Relaxed crystal structures

RhVS3 (P3m1), relaxed in r2SCAN+rVV10:
{"group": "P3m1", "cell": {"a": 3.291, "c": 8.615}, "sites": [["Rh", "1a", 0, 0, 0], ["V", "1a", 0, 0, 0.3791], ["S", "1b", "1/3", "2/3", 0.2056], ["S", "1b", "1/3", "2/3", 0.544], ["S", "1c", "2/3", "1/3", 0.8577]]}

RhVS3 (P21/c), relaxed in r2SCAN+rVV10:
{"group": "P2_1/n", "cell": {"a": 6.122, "b": 6.071, "c": 8.611, "beta": 91.19}, "sites": [["Rh", "4e", 0.2516, 0.0585, 0.0984], ["V", "4e", 0.2546, 0.4378, 0.9044], ["S", "4e", 0.389, 0.4218, 0.1634], ["S", "4e", 0.3957, 0.09, 0.8416], ["S", "4e", 0.9398, 0.2462, -0.0007]]}

RhVS3 (R-3), relaxed in r2SCAN+rVV10:
{"group": "R-3", "cell": {"a": 5.928, "c": 16.451}, "sites": [["Rh", "3a", 0, 0, 0], ["Rh", "3b", 0, 0, 0.5], ["V", "6c", 0, 0, 0.3273], ["S", "18f", 0.3405, 0.0009, 0.2504]]}

RhVS3 (R3c), relaxed in r2SCAN+rVV10:
{"group": "R3c", "cell": {"a": 6.032, "c": 15.864}, "sites": [["Rh", "6a", 0, 0, 0.337], ["V", "6a", 0, 0, 0.1556], ["S", "18b", 0.3162, -0.0027, 0.2419]]}

RhVS3 (Pna21), relaxed in r2SCAN+rVV10:
{"group": "Pna2_1", "cell": {"a": 6.097, "b": 6.144, "c": 8.622}, "sites": [["Rh", "4a", 0.0528, 0.0027, 0.098], ["V", "4a", 0.4343, 0.002, 0.9019], ["S", "4a", 0.4144, 0.1441, 0.1552], ["S", "4a", 0.0848, 0.1421, 0.8372], ["S", "4a", 0.2514, 0.6912, -0.0036]]}

RhVS3 (R-3), relaxed in r2SCAN+rVV10:
{"group": "R-3", "cell": {"a": 6.036, "c": 15.728}, "sites": [["Rh", "6c", 0, 0, 0.3404], ["V", "6c", 0, 0, 0.1616], ["S", "18f", 0.3164, -0.0046, 0.251]]}

RhVS3 (P21/m), relaxed in r2SCAN+rVV10:
{"group": "P2_1/m", "cell": {"a": 5.985, "b": 3.414, "c": 8.447, "beta": 101.39}, "sites": [["V", "2e", 0.2914, 0.25, 0.0105], ["Rh", "2e", 0.1377, 0.25, 0.6711], ["S", "2e", 0.5271, 0.25, 0.8169], ["S", "2e", 0.9625, 0.25, 0.1497], ["S", "2e", 0.7826, 0.25, 0.4977]]}

RhVS3 (P21/m), relaxed in r2SCAN+rVV10:
{"group": "P2_1/m", "cell": {"a": 6.213, "b": 3.437, "c": 8.175, "beta": 104.62}, "sites": [["Rh", "2e", 0.2643, 0.25, 0.0119], ["V", "2e", 0.137, 0.25, 0.6525], ["S", "2e", 0.5162, 0.25, 0.8418], ["S", "2e", 0.9652, 0.25, 0.1555], ["S", "2e", 0.7564, 0.25, 0.5074]]}

RhVS3 (R3m), relaxed in r2SCAN+rVV10:
{"group": "R3m", "cell": {"a": 6.873, "c": 25.069}, "sites": [["V", "3a", 0, 0, 0.002], ["V", "9b", 0.4828, 0.5172, 0.9979], ["Rh", "9b", 0.5018, 0.4982, 0.1124], ["Rh", "3a", 0, 0, 0.8929], ["S", "3a", 0, 0, 0.7142], ["S", "9b", 0.1662, 0.8338, 0.0586], ["S", "3a", 0, 0, 0.4928], ["S", "9b", 0.819, 0.181, 0.1671], ["S", "3a", 0, 0, 0.2723], ["S", "9b", 0.8342, 0.1658, 0.948]]}

RhVS3 (Pnma), relaxed in r2SCAN+rVV10:
{"group": "Pnma", "cell": {"a": 16.225, "b": 3.441, "c": 5.774}, "sites": [["V", "4c", 0.9886, 0.25, 0.2863], ["Rh", "4c", 0.1806, 0.25, 0.2403], ["S", "4c", 0.0935, 0.25, 0.5719], ["S", "4c", 0.0795, 0.75, 0.0887], ["S", "4c", 0.2379, 0.25, 0.8688]]}

RhVS3 (P2/m), relaxed in r2SCAN+rVV10:
{"group": "P2/m", "cell": {"a": 5.942, "b": 3.405, "c": 16.901, "beta": 100.62}, "sites": [["Rh", "1a", 0, 0, 0], ["Rh", "1c", 0, 0, 0.5], ["Rh", "2n", 0.7169, 0.5, 0.33], ["V", "2m", 0.1515, 0, 0.1732], ["V", "2n", 0.5668, 0.5, 0.1608], ["S", "2m", 0.3844, 0, 0.0752], ["S", "2n", 0.8996, 0.5, 0.0877], ["S", "2m", 0.8173, 0, 0.2376], ["S", "2n", 0.327, 0.5, 0.2578], ["S", "2n", 0.0759, 0.5, 0.4125], ["S", "2m", 0.6368, 0, 0.4148]]}

RhVS3 (P3), relaxed in r2SCAN+rVV10:
{"group": "P3", "cell": {"a": 5.927, "c": 43.607}, "sites": [["Rh", "1b", "1/3", "2/3", 0.0088], ["Rh", "1c", "2/3", "1/3", 0.0009], ["Rh", "1a", 0, 0, 0.0593], ["Rh", "1c", "2/3", "1/3", 0.0716], ["Rh", "1a", 0, 0, 0.132], ["Rh", "1b", "1/3", "2/3", 0.1199], ["Rh", "1b", "1/3", "2/3", 0.1926], ["Rh", "1c", "2/3", "1/3", 0.1806], ["Rh", "1a", 0, 0, 0.2413], ["Rh", "1c", "2/3", "1/3", 0.2532], ["Rh", "1a", 0, 0, 0.3139], ["Rh", "1b", "1/3", "2/3", 0.3019], ["Rh", "1b", "1/3", "2/3", 0.3746], ["Rh", "1c", "2/3", "1/3", 0.3624], ["Rh", "1a", 0, 0, 0.425], ["Rh", "1c", "2/3", "1/3", 0.4341], ["V", "1a", 0, 0, 0.4876], ["V", "1a", 0, 0, 0.5578], ["V", "1b", "1/3", "2/3", 0.5553], ["V", "1c", "2/3", "1/3", 0.5516], ["V", "1c", "2/3", "1/3", 0.6196], ["V", "1a", 0, 0, 0.6822], ["V", "1b", "1/3", "2/3", 0.6799], ["V", "1c", "2/3", "1/3", 0.6852], ["V", "1b", "1/3", "2/3", 0.7474], ["V", "1a", 0, 0, 0.8097], ["V", "1b", "1/3", "2/3", 0.815], ["V", "1c", "2/3", "1/3", 0.8126], ["V", "1a", 0, 0, 0.8756], ["V", "1a", 0, 0, 0.9434], ["V", "1b", "1/3", "2/3", 0.9364], ["V", "1c", "2/3", "1/3", 0.9374], ["S", "3d", 0.3626, 0.0232, 0.0351], ["S", "3d", 0.7, 0.0016, 0.0957], ["S", "3d", 0.3328, -0.033, 0.1563], ["S", "3d", 0.6663, 0.0323, 0.217], ["S", "3d", 0.301, 0.0003, 0.2776], ["S", "3d", 0.6345, -0.0323, 0.3383], ["S", "3d", 0.3616, 0.0301, 0.3988], ["S", "3d", 0.6766, -0.011, 0.4588], ["S", "3d", 0.323, -0.0062, 0.523], ["S", "3d", 0.6622, 0.0016, 0.5869], ["S", "3d", 0.3321, 0.0032, 0.6511], ["S", "3d", 0.6626, -0.0094, 0.7148], ["S", "3d", 0.3387, -0.0041, 0.7802], ["S", "3d", 0.6695, 0.0034, 0.8439], ["S", "3d", 0.3329, 0.0037, 0.9079], ["S", "3d", 0.6518, -0.0163, 0.9728]]}

CrRhS3 (R-3), relaxed in r2SCAN+rVV10:
{"group": "R-3", "cell": {"a": 6.009, "c": 15.796}, "sites": [["Rh", "6c", 0, 0, 0.3455], ["Cr", "6c", 0, 0, 0.1507], ["S", "18f", 0.3044, -0.0038, 0.2502]]}

CrRhS3 (P21/m), relaxed in r2SCAN+rVV10:
{"group": "P2_1/m", "cell": {"a": 5.909, "b": 3.424, "c": 8.588, "beta": 101.36}, "sites": [["Cr", "2e", 0.2195, 0.25, 0.485], ["Rh", "2e", 0.3591, 0.25, 0.8352], ["S", "2e", 0.5433, 0.25, 0.3513], ["S", "2e", 0.7193, 0.25, 0.0019], ["S", "2e", 0.9731, 0.25, 0.6735]]}

RhVS3 (Pnma), relaxed in r2SCAN+rVV10:
{"group": "Pnma", "cell": {"a": 18.013, "b": 3.284, "c": 5.614}, "sites": [["Rh", "4c", 0.0786, 0.25, 0.0879], ["V", "4c", 0.2538, 0.25, 0.0747], ["S", "4c", -0.0029, 0.25, 0.7671], ["S", "4c", 0.1689, 0.25, 0.4039], ["S", "4c", 0.1685, 0.75, 0.9116]]}
